Relaxed structures: Na2Li2MgZnTe4

A uniaxial stress strained Na2Li2MgZnTe4 along [010]. Positive strain is tensile. Indices refer to the conventional cell of the ordered crystal (Cm). On the hexagonal axes of the simpler crystal in which Mg and Zn aren't told apart, [010] is of the type <11-20>. The atoms and the rest of the lattice relaxed, so that the only stress is the imposed one.

Na2Li2MgZnTe4 (Cm), relaxed in r2SCAN+rVV10:
{"group": "Cm", "cell": {"a": 17.002, "b": 4.511, "c": 7.832, "beta": 117.35}, "sites": [["Li", "2a", 0.1633, 0.5, 0.3307], ["Li", "2a", 0.1641, 0, 0.8291], ["Mg", "2a", 0.2946, 0.5, 0.1278], ["Na", "2a", 0.4981, 0.5, 0.9942], ["Na", "2a", 0.4982, 0, 0.5035], ["Te", "2a", 0.1135, 0.5, 0.9468], ["Te", "2a", 0.1136, 0, 0.447], ["Te", "2a", 0.3547, 0.5, 0.5324], ["Te", "2a", 0.359, 0, 0.0136], ["Zn", "2a", 0.287, 0, 0.621]]}

Na2Li2MgZnTe4 (Cm), +1.2% uniaxial strain along [010], relaxed in HSE06:
{"group": "Cm", "cell": {"a": 17.159, "b": 4.588, "c": 7.838, "beta": 117.05}, "sites": [["Li", "2a", 0.1628, 0.5, 0.3315], ["Li", "2a", 0.1635, 0, 0.8305], ["Mg", "2a", 0.2938, 0.5, 0.1262], ["Na", "2a", 0.0008, 0.5, 0.5042], ["Na", "2a", 0.4995, 0.5, 0.9945], ["Te", "2a", 0.1144, 0.5, 0.9475], ["Te", "2a", 0.1149, 0, 0.4478], ["Te", "2a", 0.3527, 0.5, 0.5299], ["Te", "2a", 0.3565, 0, 0.0134], ["Zn", "2a", 0.2873, 0, 0.6208]]}

Na2Li2MgZnTe4 (Cm), +1.2% uniaxial strain along [010], relaxed in PBEsol:
{"group": "Cm", "cell": {"a": 16.937, "b": 4.549, "c": 7.778, "beta": 117.1}, "sites": [["Li", "2a", 0.1634, 0.5, 0.3325], ["Li", "2a", 0.1649, 0, 0.8312], ["Mg", "2a", 0.2949, 0.5, 0.1273], ["Na", "2a", 0.4984, 0, 0.5033], ["Na", "2a", 0.499, 0.5, 0.9939], ["Te", "2a", 0.1131, 0, 0.4464], ["Te", "2a", 0.1136, 0.5, 0.9465], ["Te", "2a", 0.3537, 0.5, 0.5335], ["Te", "2a", 0.3589, 0, 0.0121], ["Zn", "2a", 0.2862, 0, 0.6195]]}

Na2Li2MgZnTe4 (Cm), +1.2% uniaxial strain along [010], relaxed in r2SCAN:
{"group": "Cm", "cell": {"a": 17.103, "b": 4.588, "c": 7.84, "beta": 117.12}, "sites": [["Li", "2a", 0.1631, 0.5, 0.332], ["Li", "2a", 0.1637, 0, 0.8305], ["Mg", "2a", 0.2943, 0.5, 0.1265], ["Na", "2a", 0.4988, 0.5, 0.9936], ["Na", "2a", 0.4995, 0, 0.5037], ["Te", "2a", 0.1142, 0.5, 0.9472], ["Te", "2a", 0.1146, 0, 0.4476], ["Te", "2a", 0.3534, 0.5, 0.5312], ["Te", "2a", 0.3575, 0, 0.0132], ["Zn", "2a", 0.2871, 0, 0.6207]]}

Na2Li2MgZnTe4 (Cm), +1.2% uniaxial strain along [010], relaxed in r2SCAN+rVV10:
{"group": "Cm", "cell": {"a": 16.937, "b": 4.565, "c": 7.8, "beta": 117.23}, "sites": [["Li", "2a", 0.1629, 0.5, 0.3319], ["Li", "2a", 0.1638, 0, 0.8305], ["Mg", "2a", 0.2949, 0.5, 0.1271], ["Na", "2a", 0.4981, 0, 0.5024], ["Na", "2a", 0.4983, 0.5, 0.9933], ["Te", "2a", 0.1134, 0.5, 0.9464], ["Te", "2a", 0.1135, 0, 0.4467], ["Te", "2a", 0.3547, 0.5, 0.5327], ["Te", "2a", 0.3591, 0, 0.0143], ["Zn", "2a", 0.2873, 0, 0.6208]]}

Na2Li2MgZnTe4 (Cm), +2.4% uniaxial strain along [010], relaxed in HSE06:
{"group": "Cm", "cell": {"a": 17.11, "b": 4.643, "c": 7.806, "beta": 117.0}, "sites": [["Li", "2a", 0.1626, 0.5, 0.3327], ["Li", "2a", 0.1631, 0, 0.8317], ["Mg", "2a", 0.2941, 0.5, 0.1258], ["Na", "2a", 0.0007, 0.5, 0.5026], ["Na", "2a", 0.4998, 0.5, 0.9933], ["Te", "2a", 0.1143, 0.5, 0.9469], ["Te", "2a", 0.1148, 0, 0.4472], ["Te", "2a", 0.3526, 0.5, 0.5306], ["Te", "2a", 0.3565, 0, 0.0145], ["Zn", "2a", 0.2876, 0, 0.6209]]}

Na2Li2MgZnTe4 (Cm), +2.4% uniaxial strain along [010], relaxed in PBEsol:
{"group": "Cm", "cell": {"a": 16.87, "b": 4.603, "c": 7.745, "beta": 116.97}, "sites": [["Li", "2a", 0.163, 0.5, 0.3337], ["Li", "2a", 0.1646, 0, 0.8327], ["Mg", "2a", 0.2953, 0.5, 0.1265], ["Na", "2a", 0.4983, 0, 0.5022], ["Na", "2a", 0.4993, 0.5, 0.993], ["Te", "2a", 0.113, 0, 0.4461], ["Te", "2a", 0.1135, 0.5, 0.9462], ["Te", "2a", 0.3537, 0.5, 0.5338], ["Te", "2a", 0.359, 0, 0.0127], ["Zn", "2a", 0.2866, 0, 0.6193]]}

Na2Li2MgZnTe4 (Cm), +2.4% uniaxial strain along [010], relaxed in r2SCAN:
{"group": "Cm", "cell": {"a": 17.047, "b": 4.643, "c": 7.808, "beta": 117.03}, "sites": [["Li", "2a", 0.1628, 0.5, 0.3331], ["Li", "2a", 0.1634, 0, 0.8317], ["Mg", "2a", 0.2947, 0.5, 0.126], ["Na", "2a", 0.4992, 0.5, 0.9926], ["Na", "2a", 0.4994, 0, 0.5025], ["Te", "2a", 0.1141, 0.5, 0.9467], ["Te", "2a", 0.1145, 0, 0.447], ["Te", "2a", 0.3533, 0.5, 0.5317], ["Te", "2a", 0.3575, 0, 0.0141], ["Zn", "2a", 0.2873, 0, 0.6208]]}

Na2Li2MgZnTe4 (Cm), +2.4% uniaxial strain along [010], relaxed in r2SCAN+rVV10:
{"group": "Cm", "cell": {"a": 16.875, "b": 4.62, "c": 7.769, "beta": 117.1}, "sites": [["Li", "2a", 0.1626, 0.5, 0.3331], ["Li", "2a", 0.1634, 0, 0.8318], ["Mg", "2a", 0.2953, 0.5, 0.1264], ["Na", "2a", 0.498, 0, 0.5014], ["Na", "2a", 0.4986, 0.5, 0.9926], ["Te", "2a", 0.1133, 0.5, 0.9459], ["Te", "2a", 0.1135, 0, 0.4463], ["Te", "2a", 0.3547, 0.5, 0.533], ["Te", "2a", 0.3591, 0, 0.0149], ["Zn", "2a", 0.2876, 0, 0.6206]]}

Na2Li2MgZnTe4 (Cm), +3.6% uniaxial strain along [010], relaxed in HSE06:
{"group": "Cm", "cell": {"a": 17.063, "b": 4.697, "c": 7.775, "beta": 116.95}, "sites": [["Li", "2a", 0.3371, 0.5, 0.1671], ["Li", "2a", 0.3377, 0, 0.6663], ["Mg", "2a", 0.2056, 0, 0.8745], ["Na", "2a", 0.4993, 0, 0.4989], ["Na", "2a", 0.4998, 0.5, 0.0078], ["Te", "2a", 0.1436, 0.5, 0.9844], ["Te", "2a", 0.1475, 0, 0.4686], ["Te", "2a", 0.3853, 0.5, 0.5534], ["Te", "2a", 0.3858, 0, 0.0538], ["Zn", "2a", 0.2122, 0.5, 0.379]]}

Na2Li2MgZnTe4 (Cm), +3.6% uniaxial strain along [010], relaxed in PBEsol:
{"group": "Cm", "cell": {"a": 16.805, "b": 4.657, "c": 7.713, "beta": 116.83}, "sites": [["Li", "2a", 0.1626, 0.5, 0.3349], ["Li", "2a", 0.1643, 0, 0.834], ["Mg", "2a", 0.2957, 0.5, 0.1258], ["Na", "2a", 0.4981, 0, 0.5013], ["Na", "2a", 0.4996, 0.5, 0.9922], ["Te", "2a", 0.1129, 0, 0.4458], ["Te", "2a", 0.1134, 0.5, 0.9458], ["Te", "2a", 0.3537, 0.5, 0.534], ["Te", "2a", 0.359, 0, 0.0133], ["Zn", "2a", 0.2868, 0, 0.6191]]}

Na2Li2MgZnTe4 (Cm), +3.6% uniaxial strain along [010], relaxed in r2SCAN:
{"group": "Cm", "cell": {"a": 16.997, "b": 4.697, "c": 7.777, "beta": 116.94}, "sites": [["Li", "2a", 0.3369, 0.5, 0.1671], ["Li", "2a", 0.3374, 0, 0.6658], ["Mg", "2a", 0.2051, 0, 0.8745], ["Na", "2a", 0.0006, 0, 0.0084], ["Na", "2a", 0.0007, 0.5, 0.4988], ["Te", "2a", 0.1425, 0.5, 0.985], ["Te", "2a", 0.1467, 0, 0.4678], ["Te", "2a", 0.3855, 0.5, 0.5535], ["Te", "2a", 0.386, 0, 0.054], ["Zn", "2a", 0.2124, 0.5, 0.3791]]}

Na2Li2MgZnTe4 (Cm), +3.6% uniaxial strain along [010], relaxed in r2SCAN+rVV10:
{"group": "Cm", "cell": {"a": 16.816, "b": 4.674, "c": 7.737, "beta": 116.97}, "sites": [["Li", "2a", 0.3368, 0.5, 0.1669], ["Li", "2a", 0.3376, 0, 0.6657], ["Mg", "2a", 0.2043, 0, 0.8742], ["Na", "2a", 0.0011, 0, 0.0082], ["Na", "2a", 0.0021, 0.5, 0.4995], ["Te", "2a", 0.1409, 0.5, 0.9844], ["Te", "2a", 0.1454, 0, 0.4667], ["Te", "2a", 0.3866, 0.5, 0.5541], ["Te", "2a", 0.3868, 0, 0.0546], ["Zn", "2a", 0.2121, 0.5, 0.3794]]}

Na2Li2MgZnTe4 (Cm), +3.6% uniaxial strain along [010], other dimensions held, relaxed in HSE06:
{"group": "Cm", "cell": {"a": 17.21, "b": 4.697, "c": 7.87, "beta": 117.11}, "sites": [["Li", "2a", 0.3371, 0.5, 0.1685], ["Li", "2a", 0.3377, 0, 0.6677], ["Mg", "2a", 0.2059, 0, 0.8739], ["Na", "2a", 0.4979, 0, 0.4964], ["Na", "2a", 0.4995, 0.5, 0.0071], ["Te", "2a", 0.1448, 0.5, 0.9861], ["Te", "2a", 0.1485, 0, 0.47], ["Te", "2a", 0.3846, 0.5, 0.5526], ["Te", "2a", 0.3853, 0, 0.053], ["Zn", "2a", 0.2124, 0.5, 0.3784]]}

Na2Li2MgZnTe4 (Cm), +3.6% uniaxial strain along [010], other dimensions held, relaxed in PBEsol:
{"group": "Cm", "cell": {"a": 17.006, "b": 4.657, "c": 7.811, "beta": 117.24}, "sites": [["Li", "2a", 0.1627, 0.5, 0.3334], ["Li", "2a", 0.164, 0, 0.8324], ["Mg", "2a", 0.2953, 0.5, 0.1267], ["Na", "2a", 0.4996, 0, 0.5025], ["Na", "2a", 0.4998, 0.5, 0.9925], ["Te", "2a", 0.1139, 0, 0.4463], ["Te", "2a", 0.1139, 0.5, 0.9462], ["Te", "2a", 0.3526, 0.5, 0.5335], ["Te", "2a", 0.3577, 0, 0.0125], ["Zn", "2a", 0.2868, 0, 0.6202]]}

Na2Li2MgZnTe4 (Cm), +3.6% uniaxial strain along [010], other dimensions held, relaxed in r2SCAN:
{"group": "Cm", "cell": {"a": 17.159, "b": 4.697, "c": 7.871, "beta": 117.21}, "sites": [["Li", "2a", 0.337, 0.5, 0.1684], ["Li", "2a", 0.3375, 0, 0.6672], ["Mg", "2a", 0.2053, 0, 0.8737], ["Na", "2a", 0.0003, 0, 0.008], ["Na", "2a", 0.4994, 0, 0.4969], ["Te", "2a", 0.1436, 0.5, 0.9862], ["Te", "2a", 0.1477, 0, 0.4687], ["Te", "2a", 0.3849, 0.5, 0.5529], ["Te", "2a", 0.3855, 0, 0.0533], ["Zn", "2a", 0.2126, 0.5, 0.3784]]}

Na2Li2MgZnTe4 (Cm), +3.6% uniaxial strain along [010], other dimensions held, relaxed in r2SCAN+rVV10:
{"group": "Cm", "cell": {"a": 17.001, "b": 4.674, "c": 7.833, "beta": 117.33}, "sites": [["Li", "2a", 0.3371, 0.5, 0.1684], ["Li", "2a", 0.3377, 0, 0.6672], ["Mg", "2a", 0.2047, 0, 0.8734], ["Na", "2a", 0.0009, 0.5, 0.4982], ["Na", "2a", 0.0009, 0, 0.008], ["Te", "2a", 0.142, 0.5, 0.9852], ["Te", "2a", 0.1463, 0, 0.4673], ["Te", "2a", 0.3858, 0.5, 0.5535], ["Te", "2a", 0.3863, 0, 0.054], ["Zn", "2a", 0.2122, 0.5, 0.3785]]}
